Relaxed surfaces of Lu5CaSiSc5O18 (Cm)

Miller indices refer to the conventional cell with roughly a = 6.0 Å, b = 10.4 Å, c = 12.0 Å, beta = 89.8°. A slab's termination, or an adsorbate's site, needn't be the most stable one. Unless it was free, the lattice is the bulk crystal's, which may come from another functional.

A (001) slab (1 Ca, 5 Lu, 18 O, 5 Sc and 1 Si atoms), relaxed in r2SCAN with the first 14 atoms held:
30
Lattice="6.0257 0 0 -3.0129 5.2244 0 0 0 27.0421" pbc="T T F"
O 2.97 1.749 11.624
O -0.043 3.475 11.624
Sc 1.985 0 11.714
Sc 4.978 1.744 11.723
Sc 1.966 3.48 11.723
O 6.001 0 12.047
O 2.126 0 13.807
O 4.906 1.832 13.808
O 1.893 3.393 13.808
Lu 5.997 0 14.495
Lu 2.98 1.733 14.926
Lu -0.032 3.491 14.926
O 0.889 1.631 15.745
O 3.902 3.593 15.745
O 1.104 1.935 7.772
O 4.117 3.291 7.772
Ca 0.214 0.001 8.388
Lu 2.884 1.974 8.843
Lu -0.129 3.251 8.843
O 2.118 0.001 9.704
O 5.009 1.555 9.761
O 1.997 3.67 9.761
O 4.035 0.037 15.945
Si 3.92 0.013 17.622
Sc 0.518 1.51 17.686
O 0.346 3.544 17.742
Sc -1.809 3.707 17.712
O 4.392 1.695 17.928
O 2.238 0.395 18.005
O 2.535 4.834 18.107

A (130) slab (4 Ca, 20 Lu, 72 O, 20 Sc and 4 Si atoms), relaxed in r2SCAN with the first 43 atoms held:
120
Lattice="10.4398 0 0 -0.0404 12.0572 0 0 0 26.5221" pbc="T T F"
O 10.41 5.201 10.978
O 4.953 3.458 11.64
O 1.918 3.023 11.66
Lu 5.232 0.018 11.794
Lu 1.754 0.449 11.786
Lu 8.705 0.449 11.801
Ca 5.166 6.036 11.768
Lu 1.695 6.375 11.781
Lu 8.661 6.375 11.77
O 1.696 9.204 11.788
O 8.663 9.204 11.775
O 5.195 9.627 11.792
O 8.673 3.022 12.014
O 10.381 11.386 12.677
O 3.477 7.266 12.753
O 6.922 7.26 12.785
O 10.392 7.266 12.832
Sc 3.437 9.301 12.79
Sc 6.935 9.292 12.797
Sc 10.4 9.301 12.785
O 3.331 11.385 12.833
O 7.057 11.385 12.871
O 5.211 1.264 13.668
O 8.428 4.941 13.651
O 1.883 5.196 13.688
Si 8.654 3.231 13.779
Sc 1.685 3.265 13.784
Sc 5.174 3.265 13.767
O 1.62 1.263 13.859
O 8.839 1.453 13.882
O 5.187 5.195 13.993
O 7.135 3.017 14.675
O 10.17 3.453 14.655
Lu 0.009 0.012 14.81
Lu 3.482 0.443 14.816
Lu 6.97 0.443 14.802
Ca 10.383 6.03 14.783
Lu 3.438 6.37 14.785
Lu 6.912 6.37 14.796
O 3.441 9.198 14.791
O 6.913 9.198 14.804
O -0.028 9.621 14.807
O 3.45 3.016 15.03
O 8.494 4.646 7.449
O 5.245 1.522 7.694
O 8.8 1.623 7.717
O 1.929 5.14 7.711
O 1.68 1.301 7.814
O 5.207 5.377 7.875
Sc 1.656 3.278 8.033
Si 8.687 3.205 8.105
Sc 5.33 3.46 8.052
Ca 10.379 5.955 8.737
O 3.428 8.864 8.709
Lu 0.093 0.031 8.821
Lu 6.946 0.639 8.845
Lu 3.379 6.475 8.803
O 6.897 8.883 8.752
O -0.017 9.84 8.806
Lu 3.537 0.67 8.85
O 10.184 3.448 8.906
Lu 6.847 6.582 8.858
O 7.2 3.045 8.974
O 3.493 3.078 9.094
Sc 5.148 9.294 9.622
O 5.182 11.437 9.558
O 1.576 7.22 9.746
O 8.779 7.228 9.683
Sc 1.721 9.29 9.668
Sc 8.657 9.317 9.654
O 8.477 11.469 9.706
O 1.95 11.438 9.812
O 5.133 7.226 9.897
O -0.002 1.241 10.631
O 7.075 5.253 10.617
O 3.211 4.986 10.665
Si 3.441 3.279 10.82
O 6.817 1.3 10.876
O 3.63 1.481 10.889
Sc 10.414 3.275 10.93
Sc 6.927 3.326 10.98
O 8.711 7.306 15.716
O 5.164 11.319 15.654
O 1.671 7.285 15.783
Sc 1.716 9.316 15.767
Sc 5.176 9.254 15.768
Sc 8.652 9.333 15.754
O 8.544 11.393 15.847
O 5.172 7.228 15.859
O 1.847 11.384 15.884
O 0.032 1.194 16.638
O 3.11 5.016 16.678
O 6.757 1.205 16.84
Si 3.432 3.266 16.787
O 7.18 5.26 16.789
O 3.698 1.341 16.874
Sc 10.395 3.243 16.9
Sc 6.929 3.255 16.886
O 10.371 5.257 17.105
O 4.959 3.524 17.427
O 1.939 2.899 17.519
Lu 1.807 0.47 17.75
O 8.678 9.16 17.744
Lu 5.177 11.973 17.734
Lu 8.679 0.473 17.78
O 8.679 2.763 17.823
Lu 1.661 6.498 17.76
Lu 8.681 6.611 17.761
O 1.691 9.21 17.753
O 5.179 9.561 17.772
Ca 5.165 6.025 17.852
Sc 3.423 9.277 18.739
Sc 6.935 9.302 18.747
Sc -0.03 9.43 18.73
O -0.031 11.429 18.74
O 3.416 7.309 18.805
O 3.334 11.308 18.828
O 7.026 11.321 18.848
O -0.011 7.426 18.915
O 6.933 7.353 18.883

A (100) slab (4 Ca, 20 Lu, 72 O, 20 Sc and 4 Si atoms), relaxed in r2SCAN with the first 43 atoms held:
120
Lattice="10.4488 0 0 0 12.0573 0 0 0 26.5304" pbc="T T F"
O 5.224 3.453 11.417
Lu 5.224 0.012 11.726
Lu 1.733 0.443 11.725
Lu 8.716 0.443 11.725
Ca 5.224 6.031 11.673
Lu 1.748 6.37 11.688
Lu 8.701 6.37 11.688
O 1.749 9.198 11.701
O 8.7 9.198 11.701
O 5.224 9.621 11.721
O 1.536 3.016 11.812
O 8.912 3.016 11.812
O 0 4.936 12.423
O 3.593 1.258 12.649
O 6.856 1.258 12.649
Si 0 3.225 12.679
Sc 3.493 3.259 12.673
Sc 6.956 3.259 12.673
O 3.306 5.19 12.802
O 7.142 5.19 12.802
O 0 1.447 12.885
O 1.832 11.374 13.646
O 8.617 11.374 13.646
O 5.224 7.248 13.706
O 1.696 7.254 13.721
O 8.753 7.254 13.721
Sc 1.744 9.289 13.71
Sc 5.224 9.28 13.729
Sc 8.704 9.289 13.71
O 5.224 11.373 13.878
O 0 3.442 14.43
Lu 0 0 14.739
Lu 3.491 0.431 14.737
Lu 6.957 0.431 14.737
Ca 0 6.019 14.686
Lu 3.476 6.358 14.701
Lu 6.972 6.358 14.701
O 3.475 9.187 14.714
O 6.974 9.187 14.714
O 0 9.609 14.734
O 3.688 3.005 14.824
O 6.761 3.005 14.824
O 5.224 4.924 15.436
O 1.796 7.35 7.638
O 8.653 7.35 7.638
O 5.224 7.4 7.626
O 1.855 11.32 7.665
O 8.594 11.32 7.665
Sc 1.767 9.312 7.773
Sc 8.681 9.312 7.773
Sc 5.224 9.419 7.776
O 5.224 11.433 7.821
Ca 0 6.069 8.613
O 0 3.636 8.71
Lu 3.507 6.523 8.723
Lu 6.942 6.523 8.723
Lu 3.486 0.47 8.788
Lu 6.963 0.47 8.788
O 3.508 9.209 8.753
O 6.941 9.209 8.753
O 0 9.57 8.75
Lu 0 11.968 8.772
O 3.708 2.903 8.956
O 6.741 2.903 8.956
O 5.224 4.989 9.354
O 1.58 1.234 9.629
O 8.869 1.234 9.629
Si 5.224 3.234 9.639
Sc 1.728 3.305 9.597
Sc 8.72 3.305 9.597
O 2.011 5.281 9.758
O 8.438 5.281 9.758
O 5.224 1.297 9.955
O 3.364 11.386 10.639
O 7.085 11.386 10.639
O 0 7.241 10.692
O 3.553 7.298 10.723
O 6.895 7.298 10.723
Sc 3.482 9.325 10.745
Sc 6.966 9.325 10.745
Sc 0 9.26 10.753
O 0 11.342 10.884
Sc 1.745 3.29 15.501
Sc 8.704 3.29 15.501
O 1.615 1.267 15.63
O 8.834 1.267 15.63
Si 5.224 3.227 15.648
O 5.224 1.422 15.888
O 1.935 5.204 15.86
O 8.514 5.204 15.86
O 0 7.105 16.742
O 3.637 7.224 16.732
O 6.812 7.224 16.732
O 3.286 11.43 16.707
O 7.162 11.43 16.707
Sc 3.487 9.299 16.84
Sc 6.961 9.299 16.84
Sc 0 9.188 16.904
O 0 11.394 17.037
O 5.224 3.436 17.37
O 1.499 3.015 17.529
O 8.95 3.015 17.529
Lu 5.224 0.077 17.719
Lu 1.73 0.574 17.662
Lu 8.719 0.574 17.662
Ca 5.224 5.94 17.707
Lu 1.851 6.465 17.673
Lu 8.598 6.465 17.673
O 5.224 9.85 17.713
O 1.765 8.843 17.766
O 8.683 8.843 17.766
Si 0 3.223 18.345
Sc 3.4 3.289 18.41
Sc 7.049 3.289 18.41
O 3.548 1.318 18.673
O 6.901 1.318 18.673
O 0 4.776 18.717
O 3.28 5.153 18.782
O 7.169 5.153 18.782
O 0 1.701 18.961
